Relaxed structures: Pnma IrSi(010) on P-3m1 Ta2C(01-11)

2 cells of IrSi(010) on 4 of Ta2C(01-11), with [001] along [2-1-10]; the film is strained by +1.6% and −0.6% in the plane and −0.4% along its normal. The learned potential PET-MAD placed the film on the substrate, for up to three pairs of terminations. DFT then relaxed up to 6 Å on each side of the interface, with the rest of the substrate held and the rest of the film rigid, and the same atoms of each slab alone.

The interface (20 C, 32 Ir, 32 Si and 40 Ta atoms), relaxed in r2SCAN+rVV10:
124
Lattice="-6.2052 0 0 0 -11.2384 0 0 0 35.84" pbc="T T F"
C -6.204 -6.011 6.513
C -3.102 -6.011 6.513
C -4.653 -0.392 6.513
C -1.55 -0.392 6.513
Ta -6.203 -10.177 6.555
Ta -3.1 -10.177 6.555
Ta -4.652 -4.558 6.555
Ta -1.549 -4.558 6.555
Ta -4.654 -7.498 6.814
Ta -1.552 -7.498 6.814
Ta -3.103 -1.879 6.814
Ta -0.001 -1.879 6.814
Ta -3.103 -5.855 8.816
Ta 0 -5.855 8.816
Ta -4.654 -0.236 8.816
Ta -1.551 -0.236 8.816
C -4.654 -7.378 8.934
C -1.551 -7.378 8.934
C -3.103 -1.758 8.934
C 0 -1.758 8.934
Ta -3.104 -8.909 9.112
Ta -0.002 -8.909 9.112
Ta -4.655 -3.29 9.112
Ta -1.553 -3.29 9.112
Ta -4.654 -7.141 11.117
Ta -1.551 -7.141 11.117
Ta -3.103 -1.522 11.117
Ta 0 -1.522 11.117
C -3.103 -8.669 11.305
C 0 -8.669 11.305
C -4.654 -3.05 11.305
C -1.551 -3.05 11.305
Ta -4.654 -10.197 11.493
Ta -1.551 -10.197 11.493
Ta -3.103 -4.578 11.493
Ta 0 -4.578 11.493
Ta -3.083 -8.451 13.462
Ta -6.185 -8.421 13.516
Ta -4.674 -2.802 13.486
Ta -1.569 -2.821 13.48
C -4.637 -9.962 13.707
C -1.53 -9.968 13.667
C -3.121 -4.353 13.678
C -0.029 -4.341 13.653
Ta -4.694 -5.871 13.831
Ta -1.569 -5.872 13.817
Ta -3.079 -0.256 13.833
Ta -6.182 -0.25 13.797
Ta -1.494 -9.77 15.839
Ta -0.011 -4.213 15.782
Ta -4.627 -9.806 15.87
Ta -3.168 -4.13 15.852
Ta -3.164 -7.156 15.968
C -1.573 -5.683 16.004
C -6.168 -0.089 15.979
C -4.698 -5.666 16.142
Ta -4.657 -1.597 16.138
Ta -1.501 -1.526 16.129
C -3.048 -0.017 16.101
Ta -0.057 -7.169 16.385
Si -0.389 -9.228 18.146
Si -4.216 -6.081 18.105
Ir -1.919 -5.219 18.076
Si -0.401 -3.198 18.132
Ir -2.606 -8.204 18.188
Ir -2.2 -10.944 18.259
Ir -2.737 -2.453 18.319
Si -4.408 -0.614 18.407
Ir -5.188 -7.887 19.479
Ir -5.716 -5.129 19.634
Si -1.18 -6.944 19.652
Si -3.554 -4.176 19.702
Si -3.618 -9.734 19.783
Si -1.197 -1.331 19.79
Ir -5.814 -10.704 19.901
Ir -5.218 -2.333 19.865
Ir -2.69 -7.97 21.223
Ir -2.073 -5.2 21.225
Ir -2.112 -10.78 21.295
Si -4.382 -6.186 21.347
Ir -2.665 -2.395 21.333
Si -0.402 -8.888 21.352
Si -0.452 -3.438 21.418
Si -4.284 -0.592 21.459
Si -3.516 -4.191 22.943
Ir -5.778 -10.777 22.963
Si -3.517 -9.727 22.971
Ir -5.196 -7.973 23.028
Si -1.265 -6.951 22.956
Ir -5.784 -5.183 23.025
Ir -5.186 -2.37 22.982
Si -1.231 -1.335 22.981
Ir -2.106 -10.749 24.607
Si -0.43 -8.986 24.607
Ir -2.667 -7.956 24.606
Si -4.323 -6.173 24.607
Ir -2.106 -5.13 24.607
Si -0.43 -3.367 24.607
Ir -2.667 -2.337 24.606
Si -4.323 -0.554 24.607
Ir -5.78 -10.772 26.191
Si -3.523 -9.746 26.222
Ir -5.192 -7.96 26.191
Si -1.247 -6.934 26.217
Ir -5.78 -5.153 26.191
Si -3.523 -4.127 26.222
Ir -5.192 -2.341 26.191
Si -1.247 -1.315 26.217
Si -0.453 -8.976 27.84
Si -4.315 -6.164 27.842
Si -0.453 -3.356 27.84
Si -4.315 -0.545 27.842
Ir -2.148 -10.736 27.947
Ir -2.62 -7.926 27.944
Ir -2.148 -5.117 27.947
Ir -2.62 -2.307 27.944
Ir -5.782 -10.675 29.237
Ir -5.191 -7.866 29.235
Ir -5.782 -5.056 29.237
Ir -5.191 -2.246 29.235
Si -3.688 -9.707 29.362
Si -1.079 -6.896 29.359
Si -3.688 -4.088 29.362
Si -1.079 -1.276 29.359

The slab of P-3m1 Ta2C(01-11) alone (20 C and 40 Ta atoms), relaxed in r2SCAN+rVV10:
60
Lattice="-6.2052 0 0 0 -11.2384 0 0 0 23.04" pbc="T T F"
C -6.204 -6.011 6.727
C -3.102 -6.011 6.727
C -4.653 -0.392 6.727
C -1.55 -0.392 6.727
Ta -6.203 -10.177 6.769
Ta -3.1 -10.177 6.769
Ta -4.652 -4.558 6.769
Ta -1.549 -4.558 6.769
Ta -4.654 -7.498 7.029
Ta -1.552 -7.498 7.029
Ta -3.103 -1.879 7.029
Ta -0.001 -1.879 7.029
Ta -3.103 -5.855 9.03
Ta 0 -5.855 9.03
Ta -4.654 -0.236 9.03
Ta -1.551 -0.236 9.03
C -4.654 -7.378 9.148
C -1.551 -7.378 9.148
C -3.103 -1.758 9.148
C 0 -1.758 9.148
Ta -3.104 -8.909 9.326
Ta -0.002 -8.909 9.326
Ta -4.655 -3.29 9.326
Ta -1.553 -3.29 9.326
Ta -4.654 -7.141 11.332
Ta -1.551 -7.141 11.332
Ta -3.103 -1.522 11.332
Ta 0 -1.522 11.332
C -3.103 -8.669 11.52
C 0 -8.669 11.52
C -4.654 -3.05 11.52
C -1.551 -3.05 11.52
Ta -4.654 -10.197 11.707
Ta -1.551 -10.197 11.707
Ta -3.103 -4.578 11.707
Ta 0 -4.578 11.707
Ta -3.102 -8.422 13.692
Ta 0 -8.422 13.692
Ta -4.654 -2.803 13.692
Ta -1.551 -2.803 13.692
C -4.654 -9.958 13.88
C -1.551 -9.958 13.88
C -3.102 -4.339 13.88
C 0 -4.339 13.88
Ta -4.653 -5.867 14.047
Ta -1.551 -5.867 14.047
Ta -3.102 -0.248 14.047
Ta 0 -0.248 14.047
Ta -4.653 -9.789 16.021
Ta -1.551 -9.789 16.021
Ta -6.205 -4.17 16.021
Ta -3.102 -4.17 16.021
Ta -6.204 -7.144 16.304
Ta -3.102 -7.144 16.304
Ta -4.653 -1.525 16.304
Ta -1.55 -1.525 16.304
C -4.653 -5.65 16.366
C -1.55 -5.65 16.366
C -6.204 -0.03 16.366
C -3.102 -0.03 16.366

The strained slab of Pnma IrSi(010) alone (32 Ir and 32 Si atoms), relaxed in r2SCAN+rVV10:
64
Lattice="-6.2052 0 0 0 -11.2384 0 0 0 25.6" pbc="T T F"
Si -0.583 -9.014 7.244
Si -4.197 -6.205 7.243
Si -0.583 -3.394 7.244
Si -4.197 -0.586 7.244
Ir -2.097 -10.863 7.374
Ir -2.683 -8.053 7.374
Ir -2.097 -5.243 7.372
Ir -2.683 -2.434 7.375
Ir -5.737 -10.789 8.671
Ir -5.247 -7.98 8.672
Ir -5.737 -5.17 8.669
Ir -5.247 -2.361 8.673
Si -3.562 -9.756 8.777
Si -1.217 -6.945 8.776
Si -3.562 -4.138 8.777
Si -1.216 -1.327 8.778
Ir -2.078 -10.787 10.405
Si -0.433 -8.986 10.393
Ir -2.699 -7.978 10.406
Si -4.345 -6.175 10.391
Ir -2.078 -5.168 10.406
Si -0.433 -3.367 10.393
Ir -2.698 -2.359 10.406
Si -4.345 -0.556 10.392
Ir -5.778 -10.77 12.022
Si -3.557 -9.755 11.99
Ir -5.203 -7.958 12.018
Si -1.22 -6.946 11.994
Ir -5.778 -5.15 12.022
Si -3.557 -4.136 11.99
Ir -5.203 -2.339 12.017
Si -1.22 -1.327 11.994
Ir -2.11 -10.742 13.613
Si -0.433 -8.979 13.613
Ir -2.67 -7.949 13.613
Si -4.326 -6.166 13.613
Ir -2.11 -5.123 13.613
Si -0.433 -3.36 13.613
Ir -2.67 -2.33 13.613
Si -4.326 -0.547 13.613
Ir -5.783 -10.765 15.197
Si -3.526 -9.739 15.229
Ir -5.195 -7.954 15.198
Si -1.25 -6.928 15.224
Ir -5.783 -5.146 15.197
Si -3.526 -4.12 15.229
Ir -5.195 -2.334 15.198
Si -1.25 -1.308 15.224
Si -0.456 -8.969 16.847
Si -4.318 -6.158 16.849
Si -0.456 -3.35 16.847
Si -4.318 -0.539 16.849
Ir -2.152 -10.729 16.953
Ir -2.623 -7.919 16.951
Ir -2.152 -5.11 16.953
Ir -2.623 -2.3 16.951
Ir -5.785 -10.669 18.243
Ir -5.194 -7.859 18.242
Ir -5.785 -5.05 18.243
Ir -5.194 -2.24 18.242
Si -3.692 -9.7 18.368
Si -1.082 -6.889 18.366
Si -3.692 -4.081 18.368
Si -1.082 -1.27 18.366
